Relaxed crystal structures

ZrTe (P63/mmc), relaxed in PBE:
{"group": "P6_3/mmc", "cell": {"a": 3.744, "c": 7.942}, "sites": [["Zr", "2a", 0, 0, 0], ["Te", "2c", "1/3", "2/3", 0.25]]}

ScTe (P63/mmc), relaxed in PBE:
{"group": "P6_3/mmc", "cell": {"a": 4.128, "c": 6.972}, "sites": [["Sc", "2a", 0, 0, 0], ["Te", "2c", "1/3", "2/3", 0.25]]}

TiAs (P63/mmc), relaxed in PBE:
{"group": "P6_3/mmc", "cell": {"a": 3.663, "c": 6.116}, "sites": [["Ti", "2a", 0, 0, 0], ["As", "2c", "1/3", "2/3", 0.25]]}

ZrAs (P63/mmc), relaxed in PBE:
{"group": "P6_3/mmc", "cell": {"a": 3.814, "c": 6.667}, "sites": [["Zr", "2a", 0, 0, 0], ["As", "2c", "1/3", "2/3", 0.25]]}

HfAs (P63/mmc), relaxed in PBE:
{"group": "P6_3/mmc", "cell": {"a": 3.79, "c": 6.561}, "sites": [["Hf", "2a", 0, 0, 0], ["As", "2c", "1/3", "2/3", 0.25]]}

PtAl (P63/mmc), relaxed in PBE:
{"group": "P6_3/mmc", "cell": {"a": 3.778, "c": 5.501}, "sites": [["Pt", "2a", 0, 0, 0], ["Al", "2c", "1/3", "2/3", 0.25]]}

ScAs (P63/mmc), relaxed in PBE:
{"group": "P6_3/mmc", "cell": {"a": 3.853, "c": 6.612}, "sites": [["Sc", "2a", 0, 0, 0], ["As", "2c", "1/3", "2/3", 0.25]]}

CaPt (P63/mmc), relaxed in PBE:
{"group": "P6_3/mmc", "cell": {"a": 4.59, "c": 5.412}, "sites": [["Pt", "2a", 0, 0, 0], ["Ca", "2c", "1/3", "2/3", 0.25]]}

CaPt (Cmcm), relaxed in PBE:
{"group": "Cmcm", "cell": {"a": 3.977, "b": 10.641, "c": 4.414}, "sites": [["Ca", "4c", 0, 0.1419, 0.25], ["Pt", "4c", 0, 0.424, 0.25]]}

YbPt (P63/mmc), relaxed in PBE:
{"group": "P6_3/mmc", "cell": {"a": 4.471, "c": 5.511}, "sites": [["Pt", "2a", 0, 0, 0], ["Yb", "2c", "1/3", "2/3", 0.25]]}
